Relaxed structures: amorphous Si30Ge18Te36Se16

A learned potential made each cell by melting and quenching, and DFT then relaxed it at 0 K.

A cell of the glass, with its volume free (18 Ge, 16 Se, 30 Si and 36 Te atoms), relaxed in r2SCAN+rVV10:
100
Lattice="14.5195 0 0 0 14.5195 0 0 0 14.5195" pbc="T T T"
Si 3.12 8.452 0.078
Ge 11.839 8.175 0.269
Te 0.961 3.676 0.404
Si 13.362 0.214 0.643
Ge 6.072 0.829 0.634
Te 11.369 10.746 0.551
Te 2.742 0.16 0.895
Te 8.338 2.08 0.901
Ge 3.547 2.719 0.923
Te 9.951 6.646 1.191
Si 14.003 7.643 1.192
Te 3.705 10.602 1.201
Si 13.891 2.195 1.845
Te 3.452 6.62 1.761
Si 14.332 5.36 1.98
Se 13.893 12.999 2.017
Se 12.414 3.977 2.095
Te 7.619 11.334 2.292
Si 1.164 14.148 2.807
Si 5.397 0.589 3.042
Te 14.278 9.1 3.217
Si 9.035 1.754 3.281
Te 4.598 3.014 3.306
Si 9.227 7.814 3.293
Te 6.807 7.19 3.378
Si 9.455 10.137 3.597
Ge 1.858 7.57 3.698
Te 11.337 0.88 3.774
Se 0.499 1.624 3.765
Ge 5.938 9.739 3.923
Se 9.097 3.869 4.101
Se 2.113 12.589 4.104
Te 11.631 11.062 4.152
Te 0.85 5.226 4.258
Te 7.499 0.111 4.367
Ge 4.151 13.735 4.732
Ge 11.418 3.422 4.787
Se 10.49 7.054 5.085
Te 3.288 8.242 5.831
Te 8.079 10.201 5.77
Te 2.76 0.846 6.204
Ge 5.13 11.871 6.187
Se 14.473 10.373 6.312
Te 6.339 3.055 6.464
Si 8.965 7.924 6.546
Te 6.967 6.467 7.015
Se 11.996 13.076 7.144
Te 13.377 5.759 7.307
Si 1.816 9.619 7.403
Si 4.28 2.24 7.58
Te 10.276 2.517 7.763
Te 6.369 13.526 7.949
Si 13.121 11.258 7.971
Se 14.16 1.369 8.093
Te 3.175 11.706 8.083
Si 7.85 3.108 8.522
Te 2.626 3.944 8.469
Si 9.925 8.338 8.585
Ge 11.612 4.525 8.794
Si 11.995 9.411 8.919
Se 6.223 9.497 8.875
Si 13.036 14.064 8.953
Si 5 0.777 9.207
Si 7.749 5.347 9.181
Ge 13.627 7.638 9.151
Se 1.315 8.577 9.364
Ge 9.971 6.157 9.538
Si 1.23 2.151 9.595
Se 14.337 12.31 9.655
Si 8.166 9.092 9.998
Ge 5.32 11.544 9.952
Se 11.474 0.087 10.55
Te 7.029 1.673 10.474
Te 2.877 0.375 10.62
Te 4.22 6.608 10.907
Ge 12.695 4.347 10.977
Te 9.139 11.195 10.981
Si 6.527 5.696 11.226
Ge 11.425 9.882 11.191
Se 0.255 3.179 11.397
Si 13.39 6.656 11.367
Se 3.688 10.254 11.738
Si 7.898 7.496 11.767
Si 9.965 6.369 11.914
Si 11.668 7.824 12.417
Si 12.447 13.676 12.404
Se 0.856 6.485 12.497
Te 10.591 3.992 12.604
Si 4.511 8.376 12.708
Ge 12.53 11.295 12.774
Te 0.497 10.579 12.926
Te 0.216 14.457 13.054
Ge 4.951 2.424 13.302
Te 6.72 4.485 13.459
Ge 3.608 12.16 13.487
Te 6.299 13.176 13.469
Te 6.847 8.583 13.816
Si 0.858 8.305 13.93
Ge 8.187 11.159 14.065
Te 11.011 0.013 14.311

A cell of the glass, with its volume free (18 Ge, 16 Se, 30 Si and 36 Te atoms), relaxed in r2SCAN+rVV10:
100
Lattice="14.61 0 0 0 14.61 0 0 0 14.61" pbc="T T T"
Se 7.664 4.24 0.003
Te 8.265 12.092 0.198
Si 13.373 2.912 0.293
Ge 2.709 10.088 0.283
Te 13.96 6.777 0.445
Si 14.368 11.838 0.447
Ge 9.918 4.972 0.666
Si 12.769 13.556 0.825
Te 2.107 12.561 0.88
Ge 6.075 1.125 1.051
Ge 5.776 12.038 1.211
Ge 4.206 5.697 1.393
Ge 5.762 3.596 1.549
Ge 8.602 0.956 1.69
Si 14.066 4.623 1.713
Se 11.423 10.232 1.735
Te 13.906 0.985 1.841
Se 6.6 7.204 1.861
Te 1.915 3.915 2.133
Si 13.685 10.305 2.146
Si 9.148 13.261 2.237
Si 0.087 8.217 2.425
Si 11.324 12.469 2.353
Te 2.542 8.739 2.494
Si 9.575 4.891 2.995
Se 4.781 0.711 3.152
Ge 8.292 8.838 3.157
Si 7.448 5.788 3.518
Te 10.05 2.428 3.569
Te 6.333 10.743 3.71
Si 13.165 5.119 3.795
Se 6.102 4.023 3.95
Se 11.148 6.244 3.949
Si 7.882 12.7 4.142
Si 14.585 6.858 4.376
Te 14.323 11.375 4.384
Si 11.976 12.269 4.57
Ge 6.465 14.567 4.577
Te 2.412 6.331 4.935
Se 7.682 7.348 5.114
Ge 8.292 1.498 5.491
Se 13.401 3.645 5.507
Te 12.174 14.542 5.599
Te 10.488 10.667 5.904
Se 13.382 7.554 6.181
Te 2.805 2.227 6.268
Si 8.802 12.526 6.33
Te 4.991 13.545 6.462
Si 9.879 0.026 6.64
Si 2.437 4.62 6.844
Si 13.258 5.381 7.067
Te 4.364 9.12 7.086
Te 7.555 3.293 7.159
Si 6.807 12.204 7.655
Te 4.551 5.168 8.117
Te 8.5 8.371 8.2
Si 0.619 5.007 8.265
Te 11.013 5.382 8.255
Si 6.461 9.905 8.266
Se 10.376 0.808 8.738
Ge 2.089 1.21 8.66
Ge 9.59 3.064 8.749
Si 3.713 7.404 8.882
Te 13.017 9.307 8.986
Te 0.054 2.836 9.318
Te 2.632 11.627 9.343
Te 13.471 13.325 9.367
Te 1.295 7.071 9.585
Se 6.555 13.247 9.738
Te 9.749 11.987 9.836
Si 12.131 11.338 10.003
Si 9.522 9.465 10.257
Te 4.304 1.944 10.387
Si 5.841 9.873 10.541
Si 4.82 11.986 10.622
Se 4.663 7.942 10.895
Ge 0.747 12.483 10.931
Se 7.228 4.762 11.046
Si 9.034 3.356 11.112
Ge 11.628 8.293 11.093
Te 11.34 4.193 11.769
Te 0.926 0.18 12.014
Se 8.499 1.362 12.15
Te 7.781 9.575 12.107
Si 3.421 0.398 12.152
Se 12.1 10.621 12.287
Ge 5.793 3.257 12.479
Se 4.505 13.019 12.634
Ge 14.467 11.01 12.769
Te 0.175 3.509 12.886
Te 1.474 9.015 12.856
Te 3.831 5.3 13.205
Te 11.589 14.095 13.286
Ge 7.288 6.76 13.898
Si 11.196 3.305 14.109
Ge 9.895 1.3 14.163
Si 2.295 3.553 14.226
Te 9.896 7.334 14.258
Te 5.199 9.856 14.366
Te 3.334 1.298 14.547

A cell of the glass, with its volume free (18 Ge, 16 Se, 30 Si and 36 Te atoms), relaxed in r2SCAN+rVV10:
100
Lattice="14.5235 0 0 0 14.5235 0 0 0 14.5235" pbc="T T T"
Ge 5.538 11.273 0.339
Si 10.772 11.865 0.334
Si 13.62 9.82 0.687
Si 8.034 4.264 0.803
Te 6.284 2.316 0.896
Si 4.159 3.733 0.887
Ge 8.976 0.683 1.238
Si 9.997 2.936 1.187
Te 11.367 14.086 1.294
Se 0.122 0.188 1.603
Si 4.852 6.374 1.727
Si 3.475 8.354 1.827
Se 0.404 11.22 1.892
Si 1.989 1.406 2.164
Te 9.987 10.305 2.153
Te 7.326 6.202 2.307
Se 11.326 6.904 2.401
Si 12.169 9.057 2.415
Ge 13.361 5.212 2.468
Ge 11.783 3.209 2.757
Se 3.779 4.683 2.938
Te 6.107 11.397 2.901
Se 1.572 7.612 2.95
Te 3.9 0.092 3.084
Si 13.486 1.508 3.096
Si 0.801 9.693 3.525
Si 4.389 9.68 3.59
Ge 5.773 2.056 3.685
Te 0.895 3.013 3.829
Te 8.044 0.333 3.883
Se 13.242 9.37 4.482
Se 9.412 5.014 4.706
Te 2.518 10.979 4.828
Te 12.6 0.023 4.946
Si 10.773 3.197 4.921
Ge 11.141 6.694 4.886
Te 5.267 7.735 4.924
Te 9.23 8.589 5.041
Ge 13.631 5.755 5.456
Si 9.13 1.709 5.747
Ge 9.796 11.211 5.856
Te 7.005 11.194 6.2
Si 12.403 3.812 6.466
Se 6.781 5.087 6.671
Si 13.228 1.625 6.802
Ge 7.109 8.516 6.816
Te 5.251 1.248 6.868
Ge 7.305 2.779 7.003
Te 2.78 4.934 7.056
Te 1.154 1.491 7.282
Te 9.674 0.035 7.632
Se 14.036 7.045 7.844
Te 3.201 8.869 8.08
Se 10.466 10.467 8.131
Te 10.774 5.111 8.154
Ge 1.195 10.881 8.154
Ge 5.07 5.805 8.278
Se 2.725 12.897 8.333
Si 12.007 0.633 8.513
Si 1.808 6.661 8.515
Ge 6.856 12.694 8.585
Te 13.207 12.921 8.778
Si 0.899 14.202 8.986
Ge 7.755 2.685 9.427
Si 8.831 11.356 9.423
Si 12.838 5.865 9.502
Ge 4.579 1.369 9.564
Te 8.263 7.215 9.964
Si 9.95 3.523 10.113
Te 5.503 3.905 10.213
Si 11.845 2.155 10.313
Te 13.895 3.75 10.366
Te 5.613 10.921 10.473
Si 3.419 9.423 10.567
Si 7.841 9.601 10.634
Te 6.986 0.57 10.701
Se 12.258 7.565 10.901
Te 1.842 6.279 10.965
Te 1.276 10.768 10.957
Ge 3.067 12.897 11.133
Te 10.18 12.58 11.218
Te 1.231 0.353 11.374
Si 10.178 6.907 11.657
Si 9.931 4.645 12.189
Ge 4.025 7.73 12.194
Te 11.775 1.11 12.577
Si 8.37 9.627 12.903
Se 7.795 4.677 13.045
Si 8.995 11.861 13.312
Se 9.979 8.149 13.565
Se 12.527 11.038 13.618
Ge 11.307 3.419 13.754
Te 0.422 8.2 13.805
Te 6.916 13.204 13.819
Te 6.222 8.897 13.999
Se 4.542 5.528 14.101
Si 2.827 8.98 14.079
Te 3.063 11.578 14.053
Te 13.417 4.822 14.346
Te 2.362 2.39 14.405

A cell of the glass, with its volume free (18 Ge, 16 Se, 30 Si and 36 Te atoms), relaxed in r2SCAN+rVV10:
100
Lattice="14.6282 0 0 0 14.6282 0 0 0 14.6282" pbc="T T T"
Se 2.861 3.23 0.079
Ge 13.908 14.092 0.118
Te 10.365 12.864 0.156
Si 6.585 3.999 0.647
Se 7.22 10.314 0.725
Ge 3.331 14.141 0.662
Si 3.623 7.903 0.795
Si 11.532 10.76 0.881
Te 14.143 11.203 0.921
Ge 7.822 6.232 1.091
Si 8.726 8.584 1.057
Si 8.003 2.224 1.28
Si 1.019 2.752 1.347
Se 1.497 7.286 1.382
Si 4.544 3.494 1.676
Te 3.133 11.677 1.809
Si 6.708 0.373 1.929
Te 10.248 5.267 2.103
Te 0.592 0.423 2.307
Te 5.354 7.488 2.632
Ge 10.496 13.77 2.724
Si 5.066 1.636 2.993
Te 11.529 1.633 3.01
Si 9.398 2.944 2.994
Se 0.701 4.027 3.235
Si 4.195 5.276 3.176
Si 1.979 5.965 3.215
Si 11.432 10.158 3.167
Te 9.064 9.195 3.523
Te 7.956 13.546 3.608
Te 12.943 8.291 3.979
Ge 10.668 6.96 4.286
Ge 2.83 9.37 4.262
Te 3.386 0.455 4.443
Te 11.702 12.16 4.659
Si 6.147 2.614 4.827
Te 0.953 11.183 4.849
Se 8.428 2.951 5.051
Te 1.703 7.139 5.41
Te 4.778 4.64 5.519
Te 12.884 4.854 5.618
Ge 6.197 13.001 5.913
Te 4.816 10.11 6.032
Ge 5.386 0.777 6.215
Ge 12.405 0.092 6.335
Ge 10.377 5.452 6.363
Te 0.36 0.437 6.907
Se 8.628 9.527 6.895
Ge 12.382 10.692 6.962
Ge 0.244 10.814 7.322
Te 11.08 2.151 7.732
Te 3.887 1.928 8.031
Se 1.385 4.64 8.032
Si 13.789 5.154 7.977
Ge 11.157 7.143 8.103
Si 10.6 9.445 8.113
Te 11.647 12.891 8.307
Si 0.817 13.029 8.262
Te 7.458 13.191 8.253
Ge 3.821 10.572 8.378
Te 7.531 3.731 8.74
Te 1.708 9.094 8.654
Si 7.808 10.733 8.668
Se 13.456 7.242 8.782
Te 3.253 13.078 8.885
Si 12.492 3.644 9.221
Ge 9.94 0.72 9.748
Si 5.801 10.05 9.677
Si 5.517 2.619 9.767
Se 9.885 6.581 10.045
Ge 13.659 13.156 10.02
Te 5.564 7.593 10.105
Si 1.688 3.929 10.206
Te 9.649 10.3 10.34
Si 9.196 2.935 10.512
Se 1.106 1.732 10.56
Si 10.845 4.606 10.62
Si 13.577 2.367 10.844
Te 4.038 4.24 11.091
Te 6.2 0.845 11.414
Te 12.173 0.38 11.48
Te 13.388 10.997 11.511
Te 6.154 11.609 11.663
Se 0.666 5.316 11.778
Si 7.886 2.523 12.347
Si 13.688 3.899 12.573
Ge 5.868 7.807 12.663
Se 11.691 4.984 12.756
Se 2.148 9.766 12.841
Ge 6.436 4.326 12.892
Te 8.142 6.431 13.013
Te 1.603 13.72 13.083
Si 0.602 11.392 13.191
Se 4.067 6.567 13.617
Si 5.785 10.035 13.572
Te 9.572 1.669 14.026
Se 10.723 8.802 14.505
Te 5.996 13.767 14.518
Se 13.79 2.76 14.589
Si 3.653 10.089 14.595

A cell of the glass, with its volume free (18 Ge, 16 Se, 30 Si and 36 Te atoms), relaxed in r2SCAN+rVV10:
100
Lattice="14.5336 0 0 0 14.5336 0 0 0 14.5336" pbc="T T T"
Ge 2.98 13.092 0.224
Ge 1.325 4.597 0.304
Si 6.968 3.705 0.478
Te 11.023 13.654 0.544
Si 11.411 6.425 0.669
Ge 7.107 12.362 0.719
Si 10.718 4.162 0.769
Si 2.665 0.814 0.971
Ge 6.708 0.303 1.541
Te 12.575 2.574 1.516
Te 9.523 7.677 1.848
Si 8.728 3.787 1.976
Te 5.673 10.54 2.054
Si 3.415 11.578 2.091
Te 0.483 0.381 2.15
Si 4.618 1.363 2.208
Te 5.074 3.867 2.193
Se 1.884 9.85 2.214
Te 13.427 6.533 2.415
Te 12.267 10.285 2.581
Si 11.09 12.592 2.814
Te 8.578 1.499 3.063
Si 13.824 4.064 3.13
Si 8.6 5.776 3.298
Te 1.754 4.225 3.385
Ge 0.231 11.094 3.499
Se 9.015 12.036 3.655
Te 6.478 6.964 4.092
Ge 2.982 12.812 4.109
Ge 0.578 13.435 4.405
Te 4.221 0.567 4.623
Si 12.05 6.947 4.555
Se 11.835 13.85 4.571
Si 12.056 9.25 4.997
Si 10.138 5.682 5.066
Si 13.039 3.713 5.288
Se 2.978 9.277 5.389
Se 10.761 3.479 5.482
Si 9.877 13.114 5.529
Ge 2.327 2.656 5.698
Si 3.852 11.347 5.822
Te 14.295 9.899 5.867
Te 14.271 1.747 6.118
Te 6.355 11.043 6.085
Te 5.955 3.121 6.34
Te 13.629 5.977 6.406
Si 6.889 7.038 6.591
Te 8.675 0.242 6.889
Ge 10.546 9.04 6.907
Te 3.272 5.938 6.976
Ge 9.227 6.932 6.97
Si 3.647 8.366 7.381
Si 5.648 5.275 7.533
Si 5.9 8.983 7.483
Te 10.419 11.607 7.536
Se 1.816 14.033 7.557
Ge 3.078 12.073 8.021
Ge 4.912 1.422 8.245
Se 9.043 3.644 8.5
Si 12.326 6.005 8.72
Te 12.326 8.575 8.826
Si 9.977 5.693 8.873
Ge 8.299 12.788 8.863
Te 2.716 2.988 8.979
Te 12.224 2.521 9.396
Se 1.533 10.806 9.399
Si 1.613 0.801 9.484
Si 2.706 8.815 9.509
Te 13.248 13.036 9.499
Te 5.158 12.293 9.635
Si 5.953 9.828 9.661
Ge 14.043 4.483 9.753
Se 5.827 5.333 9.818
Se 6.552 1.621 10.137
Si 7.414 3.691 10.123
Se 1.07 7.356 10.145
Si 13.898 0.846 10.239
Te 8.298 9.869 10.437
Se 9.46 6.479 10.971
Se 4.446 8.706 11.012
Te 9.583 13.877 11.227
Te 3.07 14.523 11.313
Si 11.797 12.632 11.508
Ge 3.101 11.795 11.583
Si 8.55 4.587 12.002
Se 11.257 10.511 12.014
Te 13.666 5.14 12.436
Si 0.905 7.006 12.464
Ge 8.95 11.464 12.608
Te 13.822 1.253 12.737
Te 10.467 3.207 12.941
Ge 12.123 7.416 12.961
Te 5.232 12.879 13.363
Ge 13.163 13.387 13.365
Se 7.078 5.502 13.539
Te 3.023 6.238 13.487
Se 14.272 8.483 13.715
Te 0.816 11.862 13.675
Te 6.831 1.56 13.774
Te 2.718 2.65 13.769

A cell of the glass, with its volume free (18 Ge, 16 Se, 30 Si and 36 Te atoms), relaxed in r2SCAN+rVV10:
100
Lattice="14.5469 0 0 0 14.5469 0 0 0 14.5469" pbc="T T T"
Te 1.465 5.891 0.145
Te 8.801 7.057 0.117
Te 13.683 9.392 0.132
Se 11.896 14.211 0.225
Te 4.459 14.045 0.373
Te 13.619 2.832 0.794
Ge 9.675 9.845 1.202
Ge 6.222 10.404 1.409
Si 11.657 1.43 1.685
Se 9.671 2.633 1.674
Se 12.178 6.334 1.878
Si 11.887 8.678 1.851
Si 4.652 12.164 2.069
Te 0.359 12.469 2.209
Se 10.538 11.921 2.514
Te 1.256 8.006 3.236
Si 2.592 12.045 3.242
Te 5.412 1.742 3.294
Te 4.942 8.806 3.401
Te 8.802 8.574 3.684
Te 6.595 12.739 3.703
Si 12.33 0.564 3.793
Si 9.324 2.772 3.985
Te 2.807 4.309 4.032
Se 12.509 9.216 4.024
Se 13.686 2.48 4.079
Si 2.704 9.867 4.114
Si 10.535 10.39 4.127
Ge 13.324 12.837 4.433
Si 7.045 3.181 4.602
Te 6.593 5.668 4.644
Ge 6.854 10.226 4.569
Te 10.597 4.862 4.746
Te 9.941 0.488 4.799
Ge 1.742 6.375 5.249
Ge 2.833 13.425 5.21
Si 4.254 0.888 5.446
Te 13.792 5.789 5.891
Si 3.129 2.913 6.137
Se 9.882 11.347 6.1
Te 0.537 14.124 6.082
Si 13.959 3.236 6.216
Ge 8.668 5.761 6.274
Si 2.618 9.807 6.443
Si 8.067 10.039 6.672
Si 6.589 2.781 6.874
Te 3.543 7.515 6.918
Se 0.43 10.278 6.896
Te 4.074 11.809 6.954
Te 6.097 0.342 7.125
Te 12.132 1.783 7.236
Se 1.302 2.965 7.516
Ge 8.671 7.885 7.687
Te 4.623 4.033 7.806
Se 12.18 9.074 7.78
Te 8.519 3.812 8.089
Te 7.203 11.431 8.569
Si 14.21 9.32 8.847
Te 6.508 7.375 9.025
Se 0.67 7.308 9.204
Si 10.414 8.812 9.212
Te 11.22 12.532 9.398
Te 2.209 14.243 9.541
Si 12.1 2.343 9.633
Te 13.109 4.665 9.594
Si 9.336 10.871 9.795
Se 3.542 10.496 10.234
Te 9.688 1.777 10.39
Ge 10.242 5.322 10.567
Te 14.201 10.737 10.94
Ge 7.796 6.149 10.955
Ge 3.608 12.728 11.139
Te 6.033 13.676 11.097
Si 1.563 7.615 11.31
Ge 10.854 7.657 11.278
Se 3.562 6.451 11.363
Ge 10.884 14.193 11.358
Ge 0.82 0.542 11.526
Ge 12.934 1.075 11.467
Se 1.785 3.259 11.58
Te 6.479 3.936 11.663
Si 14.282 4.363 11.789
Si 1.926 9.88 11.759
Si 8.631 10.555 12.003
Ge 8.598 8.103 12.258
Si 0.038 6.489 12.685
Si 6.923 12.009 12.778
Si 2.943 4.885 12.928
Si 12.852 2.957 12.985
Si 12.582 7.698 13.027
Te 10.563 4.153 13.091
Te 10.836 10.845 13.231
Te 5.308 10.015 13.359
Si 2.866 12.667 13.469
Ge 10.085 13.302 13.549
Se 0.91 13.887 13.529
Te 5.042 4.059 13.995
Ge 2.612 10.33 14.142
Si 11.211 6.324 14.374
Se 7.854 13.387 14.415
